Relaxed structures from a DFT study of the gas-phase ligand exchange AlH(CH3)2 + Si2H6 → AlH2(CH3) + CH3SiH2SiH3

They can include metastable forms and fragments. Learned potentials proposed many of the starting structures.

A free molecule (1 C, 8 H and 2 Si atoms, singlet), relaxed in ωB97X-D3(BJ):
11
pbc="F F F"
C 1.488 0.12 -0.868
H 1.966 0.82 -0.165
H 1.076 0.706 -1.705
H 2.266 -0.548 -1.269
Si 0.134 -0.857 -0.013
H 0.707 -1.657 1.107
H -0.495 -1.811 -0.97
Si -1.51 0.562 0.831
H -0.921 1.514 1.813
H -2.123 1.357 -0.27
H -2.588 -0.206 1.511

The products' complex (1 Al, 2 C, 13 H and 2 Si atoms, singlet), relaxed in ωB97X-D3(BJ):
18
pbc="F F F"
Al 1.325 0.452 0.985
C -1.502 1.961 -0.674
H -1.515 2.075 0.419
H -0.957 2.81 -1.112
H -2.541 1.992 -1.039
C 2.61 -1.017 0.878
H 2.136 -1.969 0.585
H 3.424 -0.807 0.165
H 3.081 -1.183 1.863
H 1.781 1.978 0.953
Si -0.715 0.342 -1.159
H -0.137 0.167 1.577
H -0.655 0.209 -2.64
H 0.775 0.408 -0.847
Si -1.625 -1.546 -0.145
H -2.458 -2.292 -1.13
H -0.541 -2.443 0.33
H -2.488 -1.134 0.989
